Relaxed structures from a DFT study of an O dangling bond (backed by one Si) near the interface of SiO2 on Si(001) (model 2)

They can include metastable forms and reference structures, such as a clean host or a free molecule. Learned potentials proposed many of the starting structures, and made any amorphous part.

A reaction's end (H8O84Si167), relaxed in HSE06:
259
Lattice="12.1738 0 0 0 12.1738 0 0.0833 -0.0539 29.9199" pbc="T T T"
H 12.114 8.172 0.092
Si 9.057 6.949 0.232
Si 7.049 10.726 0.58
Si 4.085 5.236 0.671
O 7.837 7.905 0.725
Si 0.929 0.401 0.85
O 8.629 5.553 0.927
Si 10.054 3.002 1.109
O 3.856 6.782 1.083
Si 11.151 7.749 1.122
H 3.528 1.22 1.182
O 2.046 11.426 1.173
Si 4.912 1.753 1.282
Si 0.008 4.097 1.258
Si 10.916 11.629 1.309
O 2.983 9.093 1.907
Si 7.318 8.833 1.988
Si 6.151 0.035 2.244
Si 8.734 4.587 2.245
Si 1.127 2.334 2.318
Si 4.728 3.765 2.391
Si 3.535 7.642 2.43
Si 9.918 1.146 2.504
Si 12.042 6.067 2.497
Si 10.992 9.64 2.504
Si 2.514 10.556 2.474
Si 6.734 4.275 3.546
Si 5.58 7.998 3.529
Si 4.354 11.485 3.636
Si 7.93 0.654 3.658
Si 2.952 3.002 3.697
Si 1.791 6.673 3.724
Si 9.031 9.181 3.657
Si 10.262 5.455 3.843
Si 11.643 1.81 3.892
Si 0.639 10.215 3.85
Si 6.128 6.123 4.911
Si 3.677 1.159 4.985
Si 7.305 2.477 4.999
Si 4.934 9.707 5.038
Si 8.492 10.991 5.041
Si 2.386 4.834 5.066
Si 9.634 7.344 5.07
Si 0.046 12.102 5.141
Si 10.968 3.653 5.172
Si 1.222 8.424 5.189
Si 4.289 5.474 6.317
Si 1.894 0.56 6.425
Si 5.486 1.827 6.356
Si 9.108 3.029 6.434
Si 7.85 6.699 6.421
Si 11.499 7.881 6.447
Si 3.102 9.088 6.421
Si 6.702 10.355 6.418
Si 10.337 11.534 6.417
Si 0.613 4.268 6.498
Si 6.094 0.01 7.744
Si 4.881 3.655 7.721
Si 9.738 1.19 7.767
Si 1.25 2.394 7.775
Si 8.498 4.868 7.772
Si 12.141 6.085 7.828
Si 3.68 7.264 7.754
Si 7.276 8.527 7.779
Si 10.937 9.723 7.79
Si 2.482 10.917 7.781
Si 7.921 0.579 9.112
Si 11.585 1.773 9.118
Si 3.067 3.034 9.117
Si 6.686 4.244 9.129
Si 1.833 6.71 9.125
Si 5.463 7.913 9.137
Si 9.107 9.115 9.129
Si 0.621 10.328 9.117
Si 4.291 11.57 9.122
Si 10.316 5.457 9.158
Si 3.668 1.2 10.491
Si 7.289 2.384 10.463
Si 10.944 3.594 10.459
Si 2.443 4.87 10.455
Si 6.1 6.095 10.476
Si 9.725 7.313 10.491
Si 1.227 8.532 10.506
Si 4.869 9.755 10.489
Si 8.527 10.943 10.489
Si 12.195 12.13 10.508
Si 9.119 2.953 11.805
Si 0.601 4.246 11.778
Si 4.275 5.479 11.811
Si 7.91 6.726 11.849
Si 11.545 7.936 11.848
Si 6.695 10.367 11.835
Si 1.86 0.56 11.867
Si 5.486 1.786 11.862
Si 3.045 9.185 11.861
Si 10.364 11.498 11.864
Si 1.248 2.437 13.123
Si 8.503 4.816 13.079
Si 12.123 6.065 13.115
Si 3.69 7.334 13.13
Si 9.712 1.129 13.199
Si 4.907 3.654 13.163
Si 7.352 8.601 13.208
Si 10.982 9.72 13.314
Si 2.431 10.942 13.341
Si 6.033 12.122 13.257
Si 11.6 1.789 14.431
Si 10.274 5.418 14.447
Si 1.8 6.736 14.357
Si 3.082 3.034 14.474
Si 6.746 4.258 14.512
Si 5.519 7.96 14.496
Si 7.874 0.511 14.583
Si 9.136 9.164 14.688
Si 4.266 11.496 14.741
Si 0.602 10.345 14.755
Si 2.547 4.979 15.659
Si 7.402 2.433 15.836
Si 10.975 3.592 15.756
Si 6.362 6.2 15.785
Si 9.404 7.108 15.842
Si 3.662 1.285 15.938
Si 12.155 0.146 15.999
Si 1.157 8.341 15.951
Si 4.86 9.564 16.105
Si 8.491 10.982 16.14
O 7.873 6.65 16.406
Si 0.617 4.481 16.917
Si 4.232 6.03 16.985
Si 11.484 7.28 17.103
Si 10.106 0.275 17.222
Si 5.558 1.987 17.172
Si 9.355 2.599 17.162
Si 1.793 0.926 17.326
Si 3.207 8.203 17.259
Si 6.75 9.967 17.527
O 12.119 5.845 17.557
O 5.323 3.345 18.034
O 5.982 0.85 18.239
H 2.163 11.976 18.221
Si 1.472 3.019 18.488
O 11.329 8.054 18.513
O 9.139 3.367 18.621
Si 4.283 4.411 18.661
O 2.973 8.46 18.868
O 2.907 3.617 18.996
Si 6.009 11.611 19.002
O 9.947 10.162 19.139
Si 7.285 8.414 19.341
O 8.835 7.869 19.423
Si 10.497 11.661 19.38
O 6.257 7.149 19.485
Si 10.255 8.642 19.537
O 4.523 11.342 19.602
O 0.505 2.972 19.786
O 12.061 11.714 19.847
O 4.896 4.945 20.057
Si 8.922 3.214 20.222
O 7.048 11.719 20.244
O 7.91 1.991 20.49
Si 2.922 8.285 20.477
O 9.636 0.058 20.628
Si 5.393 6.368 20.63
H 7.063 9.235 20.553
O 2.33 0.015 20.793
O 10.336 2.885 20.921
O 1.437 7.856 20.945
Si 3.639 11.234 20.943
Si 8.117 0.475 21.005
O 8.28 4.508 20.961
O 4.076 7.253 20.982
O 10.988 8.662 20.965
Si 11.916 2.778 21.184
O 3.195 9.709 21.162
Si 0.754 12.122 21.164
Si 12.196 7.907 21.729
O 0.199 1.341 21.754
O 11.685 6.385 21.845
O 6.336 6.002 21.904
O 4.54 11.626 22.211
O 0.119 3.869 22.294
Si 7.364 4.796 22.281
O 0.619 11.01 22.298
H 7.939 0.349 22.453
O 6.602 3.425 22.701
Si 11.996 5.29 22.974
O 0.129 8.654 23.172
O 5.024 1.528 23.608
O 8.252 5.207 23.578
Si 12.216 10.225 23.564
Si 4.627 -0.026 23.724
O 1.135 5.79 23.748
O 10.703 10.74 23.825
Si 6.111 2.633 24.022
O 10.802 5.283 24.041
O 3.18 11.937 24.427
Si 9.408 4.798 24.643
O 5.731 11.357 24.581
O 7.323 1.878 24.798
O 9.534 3.19 24.821
O 8.2 10.588 24.809
O 0.975 10.529 24.861
O 5.409 3.7 24.996
O 5.553 6.316 24.964
O 6.287 8.846 24.978
O 3.18 5.177 25.098
Si 9.707 11.087 25.051
O 9.619 0.53 25.236
Si 1.603 5.414 25.232
Si 6.71 10.355 25.361
Si 8.798 1.911 25.472
Si 4.707 5.042 25.511
Si 2.377 11.034 25.492
O 0.846 4.034 25.665
Si 5.983 7.563 25.894
O 3.275 9.783 25.965
H 4.822 1.539 26.11
O 9.168 5.513 26.078
O 1.259 6.648 26.222
H 4.972 0.848 26.324
O 10.297 10.196 26.261
O 2.759 2.537 26.547
H 3.028 1.62 26.621
Si 1.218 2.935 26.797
O 7.3 7.228 26.765
O 2.115 11.92 26.829
O 0.301 1.574 26.902
O 4.766 7.882 26.907
O 6.621 10.543 26.987
O 8.69 2.166 27.062
O 4.785 5.09 27.117
Si 8.255 6.045 27.304
Si 3.696 8.999 27.326
O 11.98 8.481 27.517
Si 1.065 7.434 27.62
Si 11.112 9.857 27.598
Si 0.839 0.249 27.701
O 7.338 4.813 27.82
O 12.044 11.156 27.867
O 2.382 8.32 27.966
O 5.568 2.875 28.147
O 1.038 3.707 28.186
Si 5.804 4.467 28.182
O 5.496 0.237 28.41
O 4.429 10 28.377
Si 5.84 10.818 28.412
O 9.352 0.135 28.533
O 9.13 6.638 28.537
Si 8.879 1.682 28.578
O 0.901 6.284 28.761
O 10.008 9.777 28.799
Si 5.897 1.638 29.127
O 1.246 0.726 29.193
Si 1.278 4.792 29.331
O 7.495 1.692 29.403
O 9.865 2.65 29.416
O 5.464 5.111 29.618
Si 9.411 11.083 29.627
O 2.847 4.72 29.774

A reaction's end (H8O84Si167), relaxed in HSE06:
259
Lattice="12.1738 0 0 0 12.1738 0 0.0833 -0.0539 29.9199" pbc="T T T"
H 12.101 8.17 0.094
Si 9.054 6.942 0.242
Si 7.044 10.725 0.57
Si 4.072 5.235 0.671
O 7.836 7.913 0.708
Si 0.939 0.409 0.837
O 8.607 5.562 0.954
Si 10.061 3.011 1.119
O 3.81 6.774 1.087
Si 11.143 7.753 1.13
H 3.533 1.216 1.182
O 2.046 11.43 1.178
Si 4.916 1.749 1.291
Si 0.011 4.114 1.279
Si 10.919 11.642 1.294
O 2.976 9.095 1.912
Si 7.315 8.832 1.978
Si 6.156 0.03 2.245
Si 1.129 2.338 2.318
Si 8.731 4.586 2.261
Si 4.726 3.765 2.391
Si 3.521 7.643 2.437
Si 9.923 1.149 2.505
Si 12.035 6.08 2.516
Si 10.987 9.653 2.498
Si 2.511 10.56 2.479
Si 5.576 7.995 3.522
Si 6.73 4.273 3.554
Si 4.354 11.486 3.637
Si 7.933 0.654 3.659
Si 2.951 3.004 3.7
Si 1.784 6.68 3.74
Si 9.028 9.185 3.651
Si 11.647 1.813 3.894
Si 10.256 5.458 3.857
Si 0.634 10.219 3.851
Si 6.124 6.124 4.912
Si 3.676 1.159 4.987
Si 7.302 2.474 5.002
Si 4.932 9.704 5.035
Si 8.489 10.991 5.041
Si 2.383 4.834 5.071
Si 9.629 7.35 5.073
Si 0.045 12.104 5.144
Si 10.968 3.652 5.178
Si 1.215 8.432 5.197
Si 4.286 5.475 6.32
Si 1.893 0.56 6.427
Si 5.483 1.825 6.361
Si 9.105 3.029 6.437
Si 7.845 6.702 6.423
Si 3.1 9.09 6.423
Si 6.698 10.354 6.418
Si 10.334 11.535 6.418
Si 0.611 4.268 6.503
Si 11.493 7.884 6.452
Si 6.09 0.008 7.746
Si 4.879 3.655 7.723
Si 9.734 1.189 7.769
Si 1.248 2.394 7.779
Si 8.495 4.869 7.772
Si 12.137 6.086 7.831
Si 3.676 7.265 7.756
Si 7.272 8.529 7.782
Si 10.933 9.725 7.795
Si 2.48 10.919 7.784
Si 7.917 0.578 9.114
Si 11.582 1.772 9.12
Si 3.065 3.034 9.12
Si 6.684 4.244 9.13
Si 1.83 6.711 9.128
Si 5.459 7.913 9.14
Si 9.103 9.116 9.132
Si 0.619 10.329 9.12
Si 4.289 11.57 9.126
Si 10.312 5.457 9.16
Si 3.665 1.201 10.494
Si 7.285 2.383 10.464
Si 10.941 3.593 10.46
Si 2.44 4.87 10.457
Si 6.098 6.095 10.477
Si 9.722 7.313 10.492
Si 1.223 8.532 10.508
Si 4.865 9.754 10.492
Si 8.523 10.943 10.492
Si 12.192 12.129 10.51
Si 9.116 2.952 11.806
Si 0.597 4.245 11.78
Si 4.272 5.478 11.812
Si 11.542 7.935 11.85
Si 6.691 10.366 11.838
Si 1.857 0.56 11.87
Si 5.483 1.786 11.864
Si 7.907 6.725 11.851
Si 3.041 9.184 11.864
Si 10.361 11.498 11.866
Si 1.244 2.437 13.126
Si 8.5 4.815 13.08
Si 12.12 6.063 13.118
Si 3.688 7.332 13.131
Si 9.709 1.129 13.201
Si 4.903 3.654 13.165
Si 7.348 8.599 13.209
Si 10.98 9.719 13.316
Si 2.428 10.941 13.343
Si 6.029 12.121 13.259
Si 11.596 1.788 14.435
Si 10.27 5.415 14.448
Si 1.799 6.733 14.358
Si 3.078 3.033 14.477
Si 6.743 4.256 14.514
Si 5.516 7.958 14.497
Si 7.87 0.509 14.585
Si 9.133 9.162 14.688
Si 4.263 11.495 14.743
Si 0.599 10.344 14.756
Si 2.542 4.977 15.664
Si 7.399 2.431 15.837
Si 10.97 3.59 15.762
Si 6.359 6.198 15.787
Si 9.401 7.106 15.842
Si 3.657 1.284 15.94
Si 1.156 8.34 15.95
Si 12.15 0.144 16.001
Si 4.858 9.562 16.106
Si 8.487 10.979 16.14
O 7.87 6.649 16.406
Si 0.611 4.481 16.923
Si 4.229 6.027 16.988
Si 11.482 7.281 17.099
Si 10.101 0.269 17.224
Si 5.555 1.985 17.172
Si 9.349 2.594 17.167
Si 1.788 0.926 17.328
Si 3.206 8.202 17.26
Si 6.748 9.961 17.526
O 12.114 5.847 17.561
O 5.32 3.341 18.037
O 5.984 0.846 18.236
H 2.158 11.974 18.22
Si 1.466 3.018 18.494
O 11.329 8.069 18.5
O 9.133 3.36 18.626
Si 4.28 4.408 18.664
O 2.974 8.459 18.869
O 2.903 3.616 18.998
Si 6.007 11.607 18.999
O 9.93 10.158 19.153
Si 7.287 8.406 19.338
O 8.836 7.855 19.409
Si 10.488 11.656 19.383
O 6.256 7.143 19.488
Si 10.251 8.636 19.533
O 4.519 11.336 19.589
O 0.503 2.971 19.795
O 12.054 11.707 19.842
O 4.893 4.941 20.06
Si 8.917 3.209 20.228
O 7.044 11.715 20.242
O 7.901 1.989 20.499
Si 2.923 8.285 20.478
H 7.075 9.229 20.549
O 9.631 0.061 20.629
Si 5.391 6.363 20.634
O 2.326 0.012 20.777
O 10.332 2.881 20.925
O 1.436 7.853 20.941
Si 3.638 11.235 20.934
Si 8.11 0.472 21.009
O 8.276 4.505 20.966
O 4.075 7.251 20.983
O 10.982 8.64 20.96
Si 11.912 2.768 21.191
O 3.199 9.709 21.161
Si 0.752 12.112 21.157
Si 12.195 7.893 21.725
O 0.193 1.327 21.753
O 11.693 6.368 21.845
O 6.331 5.995 21.909
O 4.542 11.645 22.192
O 0.113 3.853 22.308
Si 7.368 4.798 22.29
O 0.629 10.99 22.282
H 7.931 0.34 22.455
O 6.622 3.427 22.735
Si 12.001 5.28 22.981
O 0.123 8.64 23.167
O 5.031 1.529 23.606
O 8.268 5.233 23.571
Si 12.23 10.214 23.555
Si 4.63 -0.026 23.715
O 1.143 5.78 23.75
O 10.723 10.748 23.815
Si 6.111 2.628 24.046
O 10.817 5.285 24.06
O 3.181 11.92 24.404
O 5.748 11.343 24.541
Si 9.413 4.795 24.636
O 7.315 1.869 24.836
O 9.526 3.184 24.773
O 0.996 10.502 24.845
O 8.223 10.6 24.795
O 5.406 3.701 25.013
O 5.613 6.317 24.972
O 6.334 8.844 24.978
Si 9.729 11.095 25.042
O 3.215 5.236 25.069
O 9.635 0.537 25.231
Si 1.631 5.411 25.228
Si 6.731 10.364 25.342
Si 8.811 1.915 25.463
Si 4.732 5.065 25.5
Si 2.402 11.006 25.477
O 0.946 3.991 25.65
Si 6.029 7.57 25.901
O 3.321 9.748 25.907
H 4.46 1.255 26.108
O 9.168 5.475 26.088
H 5.116 0.934 26.226
O 1.25 6.623 26.235
O 10.321 10.207 26.252
O 2.844 2.551 26.744
O 7.335 7.224 26.783
O 2.133 11.812 26.848
O 0.406 1.576 26.871
Si 1.287 2.956 26.85
O 4.812 7.886 26.914
O 6.64 10.565 26.967
O 8.744 2.201 27.051
O 4.765 5.104 27.113
Si 8.263 6.018 27.313
Si 3.726 9.004 27.292
H 3.502 2.771 27.407
O 12.008 8.514 27.524
Si 1.082 7.449 27.616
Si 11.131 9.889 27.598
Si 0.901 0.245 27.688
O 7.318 4.794 27.815
O 2.412 8.323 27.933
O 12.027 11.209 27.88
O 5.442 2.9 28.168
O 0.967 3.747 28.203
Si 5.781 4.489 28.188
O 4.439 10.025 28.34
O 5.538 0.26 28.401
Si 5.853 10.836 28.387
O 9.291 0.159 28.547
Si 8.879 1.723 28.573
O 9.14 6.592 28.552
O 0.925 6.321 28.783
O 10.01 9.8 28.786
Si 5.884 1.663 29.128
O 1.288 0.735 29.187
Si 1.267 4.822 29.349
O 7.476 1.823 29.36
O 9.884 2.656 29.426
O 5.458 5.143 29.621
Si 9.402 11.096 29.623
O 2.853 4.699 29.746
